Relaxed structures from a DFT study of Ti(HBr)(NH) adsorbed on N/Ti-terminated TiN(100)

They can include metastable forms and reference structures, such as a clean host or a free molecule. Learned potentials proposed many of the starting structures, and made any amorphous part.

A slab (BrH2N49Ti49), relaxed in rev-vdW-DF2 with the first 48 atoms held:
101
Lattice="10.7848 0 0 -4.148 9.9552 0 0 0 25" pbc="T T F"
N 0.01 0 6
Ti 2.084 0.415 6
N 4.158 0.83 6
Ti 6.232 1.244 6
N 8.306 1.659 6
Ti -0.405 2.074 6
N 1.669 2.489 6
Ti 3.743 2.904 6
N 5.817 3.318 6
Ti 7.891 3.733 6
N -0.82 4.148 6
Ti 1.254 4.563 6
N 3.328 4.978 6
Ti 5.402 5.392 6
N 7.476 5.807 6
Ti -1.234 6.222 6
N 0.84 6.637 6
Ti 2.914 7.052 6
N 4.988 7.466 6
Ti 7.062 7.881 6
N -1.649 8.296 6
Ti 0.425 8.711 6
N 2.499 9.126 6
Ti 4.573 9.54 6
Ti 0.01 0 8.115
N 2.084 0.415 8.115
Ti 4.158 0.83 8.115
N 6.232 1.244 8.115
Ti 8.306 1.659 8.115
N -0.405 2.074 8.115
Ti 1.669 2.489 8.115
N 3.743 2.904 8.115
Ti 5.817 3.318 8.115
N 7.891 3.733 8.115
Ti -0.82 4.148 8.115
N 1.254 4.563 8.115
Ti 3.328 4.978 8.115
N 5.402 5.392 8.115
Ti 7.476 5.807 8.115
N -1.234 6.222 8.115
Ti 0.84 6.637 8.115
N 2.914 7.052 8.115
Ti 4.988 7.466 8.115
N 7.062 7.881 8.115
Ti -1.649 8.296 8.115
N 0.425 8.711 8.115
Ti 2.499 9.126 8.115
N 4.573 9.54 8.115
Ti 2.071 0.431 10.223
N 4.157 0.828 10.239
Ti 6.239 1.243 10.219
Ti 3.732 2.897 10.217
N 5.819 3.32 10.241
Ti 7.92 3.724 10.221
Ti 1.232 4.542 10.217
N 3.327 4.977 10.24
Ti 5.41 5.395 10.211
N 7.479 5.803 10.24
Ti -1.23 6.184 10.227
N 0.84 6.635 10.241
Ti 2.917 7.053 10.213
N 4.989 7.467 10.239
Ti 7.059 7.886 10.213
N -1.647 8.289 10.243
Ti 0.423 8.715 10.21
N 2.498 9.123 10.24
Ti 4.579 9.551 10.225
N 0.01 0.008 10.254
N 8.305 1.659 10.254
Ti -0.409 2.091 10.335
N 1.667 2.488 10.254
N -0.82 4.149 10.266
Ti 4.164 0.814 12.232
Ti 5.801 3.329 12.228
Ti 3.339 4.997 12.226
Ti 7.462 5.809 12.229
Ti 0.852 6.638 12.229
Ti 4.978 7.461 12.233
Ti -1.634 8.29 12.23
Ti 2.494 9.106 12.233
Ti 8.216 1.634 12.298
Ti 1.756 2.502 12.294
N 7.855 3.74 12.33
N 1.284 4.584 12.331
Ti 6.667 9.876 12.281
N 2.105 0.401 12.37
N 6.22 1.239 12.392
N -0.404 2.057 12.412
N 3.752 2.906 12.391
N 5.403 5.391 12.379
N -1.236 6.238 12.386
N 2.914 7.049 12.383
N 7.064 7.871 12.388
N 0.426 8.706 12.379
N 4.556 9.521 12.372
Ti -0.834 4.208 12.474
Ti -0.441 2.109 14.331
N -0.771 3.91 14.476
H -0.91 4.652 15.166
Br 6.654 9.852 15.569
H 10.694 0.149 17.155

A slab (BrH2N49Ti49), relaxed in rev-vdW-DF2 with the first 48 atoms held:
101
Lattice="10.7848 0 0 -4.148 9.9552 0 0 0 25" pbc="T T F"
N 0.01 0 6
Ti 2.084 0.415 6
N 4.158 0.83 6
Ti 6.232 1.244 6
N 8.306 1.659 6
Ti -0.405 2.074 6
N 1.669 2.489 6
Ti 3.743 2.904 6
N 5.817 3.318 6
Ti 7.891 3.733 6
N -0.82 4.148 6
Ti 1.254 4.563 6
N 3.328 4.978 6
Ti 5.402 5.392 6
N 7.476 5.807 6
Ti -1.234 6.222 6
N 0.84 6.637 6
Ti 2.914 7.052 6
N 4.988 7.466 6
Ti 7.062 7.881 6
N -1.649 8.296 6
Ti 0.425 8.711 6
N 2.499 9.126 6
Ti 4.573 9.54 6
Ti 0.01 0 8.115
N 2.084 0.415 8.115
Ti 4.158 0.83 8.115
N 6.232 1.244 8.115
Ti 8.306 1.659 8.115
N -0.405 2.074 8.115
Ti 1.669 2.489 8.115
N 3.743 2.904 8.115
Ti 5.817 3.318 8.115
N 7.891 3.733 8.115
Ti -0.82 4.148 8.115
N 1.254 4.563 8.115
Ti 3.328 4.978 8.115
N 5.402 5.392 8.115
Ti 7.476 5.807 8.115
N -1.234 6.222 8.115
Ti 0.84 6.637 8.115
N 2.914 7.052 8.115
Ti 4.988 7.466 8.115
N 7.062 7.881 8.115
Ti -1.649 8.296 8.115
N 0.425 8.711 8.115
Ti 2.499 9.126 8.115
N 4.573 9.54 8.115
N 0.011 0.003 10.241
Ti 2.084 0.423 10.211
N 4.158 0.83 10.239
Ti 6.239 1.254 10.225
Ti -0.425 2.097 10.221
N 1.664 2.489 10.24
Ti 3.749 2.904 10.213
Ti 1.218 4.552 10.227
N 3.321 4.977 10.243
Ti 5.422 5.386 10.224
Ti -1.245 6.193 10.217
N 0.838 6.636 10.241
Ti 2.918 7.051 10.21
N 4.986 7.465 10.239
Ti 7.06 7.868 10.217
N -1.649 8.294 10.24
Ti 0.425 8.714 10.212
N 2.497 9.123 10.24
Ti 4.569 9.546 10.219
N 8.306 1.659 10.254
N 5.825 3.321 10.255
Ti 7.909 3.736 10.335
N -0.819 4.147 10.265
N 7.476 5.804 10.254
Ti 4.157 0.819 12.233
Ti 1.676 2.476 12.229
Ti 3.317 4.989 12.23
Ti 0.835 6.649 12.229
Ti 4.971 7.466 12.232
Ti -1.636 8.313 12.226
Ti 2.483 9.114 12.233
Ti -4.122 9.945 12.228
Ti 8.317 1.567 12.298
N -0.385 2.042 12.33
Ti 5.737 3.306 12.282
Ti 7.456 5.892 12.294
N -1.226 6.258 12.33
N 2.082 0.414 12.379
N 6.22 1.221 12.371
N 3.733 2.901 12.388
N 7.876 3.728 12.412
N 1.269 4.567 12.386
N 5.382 5.406 12.371
N 2.909 7.051 12.379
N 7.061 7.89 12.39
N 0.422 8.71 12.383
N 4.573 9.527 12.392
Ti -0.758 4.158 12.471
Ti 7.94 3.722 14.33
N -1.056 4.105 14.476
H -0.307 4.268 15.152
Br 5.727 3.273 15.571
H 6.002 3.269 17.156

A slab (BrH2N49Ti49), relaxed in rev-vdW-DF2 with the first 48 atoms held:
101
Lattice="10.7848 0 0 -4.148 9.9552 0 0 0 25" pbc="T T F"
N 0.01 0 6
Ti 2.084 0.415 6
N 4.158 0.83 6
Ti 6.232 1.244 6
N 8.306 1.659 6
Ti -0.405 2.074 6
N 1.669 2.489 6
Ti 3.743 2.904 6
N 5.817 3.318 6
Ti 7.891 3.733 6
N -0.82 4.148 6
Ti 1.254 4.563 6
N 3.328 4.978 6
Ti 5.402 5.392 6
N 7.476 5.807 6
Ti -1.234 6.222 6
N 0.84 6.637 6
Ti 2.914 7.052 6
N 4.988 7.466 6
Ti 7.062 7.881 6
N -1.649 8.296 6
Ti 0.425 8.711 6
N 2.499 9.126 6
Ti 4.573 9.54 6
Ti 0.01 0 8.115
N 2.084 0.415 8.115
Ti 4.158 0.83 8.115
N 6.232 1.244 8.115
Ti 8.306 1.659 8.115
N -0.405 2.074 8.115
Ti 1.669 2.489 8.115
N 3.743 2.904 8.115
Ti 5.817 3.318 8.115
N 7.891 3.733 8.115
Ti -0.82 4.148 8.115
N 1.254 4.563 8.115
Ti 3.328 4.978 8.115
N 5.402 5.392 8.115
Ti 7.476 5.807 8.115
N -1.234 6.222 8.115
Ti 0.84 6.637 8.115
N 2.914 7.052 8.115
Ti 4.988 7.466 8.115
N 7.062 7.881 8.115
Ti -1.649 8.296 8.115
N 0.425 8.711 8.115
Ti 2.499 9.126 8.115
N 4.573 9.54 8.115
N 0.009 0.001 10.241
Ti 2.081 0.457 10.23
N 4.155 0.833 10.24
Ti 6.224 1.24 10.211
N 8.307 1.66 10.241
Ti -0.387 2.1 10.22
Ti 3.716 2.909 10.221
N 5.815 3.317 10.242
Ti 7.905 3.742 10.219
Ti 5.401 5.396 10.219
N 7.477 5.808 10.24
Ti -1.228 6.194 10.225
N 0.84 6.629 10.249
Ti 2.916 7.048 10.221
N 4.99 7.468 10.238
Ti 7.06 7.872 10.209
N -1.652 8.301 10.242
Ti 0.427 8.713 10.211
N 2.498 9.126 10.236
Ti 4.569 9.537 10.212
N 1.67 2.487 10.26
N -0.815 4.146 10.255
Ti 1.254 4.534 10.34
N 3.327 4.977 10.26
Ti 4.172 0.827 12.231
Ti 8.295 1.639 12.227
Ti 5.83 3.307 12.228
Ti 7.468 5.82 12.235
Ti 0.828 6.713 12.245
Ti 4.992 7.484 12.233
Ti -1.663 8.302 12.225
Ti 2.509 9.131 12.229
Ti 6.634 9.952 12.227
N -0.437 2.045 12.327
N 3.778 2.901 12.335
Ti -0.903 4.131 12.316
Ti 3.409 5.006 12.287
N 2.087 0.39 12.384
N 6.231 1.246 12.38
Ti 1.688 2.426 12.433
N 7.882 3.73 12.395
N 1.252 4.57 12.446
N 5.41 5.397 12.392
N -1.246 6.242 12.363
N 2.923 7.071 12.38
N 7.061 7.884 12.379
N 0.426 8.714 12.384
N 4.572 9.543 12.383
Ti 1.165 4.414 14.373
N 1.616 2.663 14.474
H 1.562 1.882 15.132
Br -0.784 5.276 15.712
H -0.417 5.947 17.122
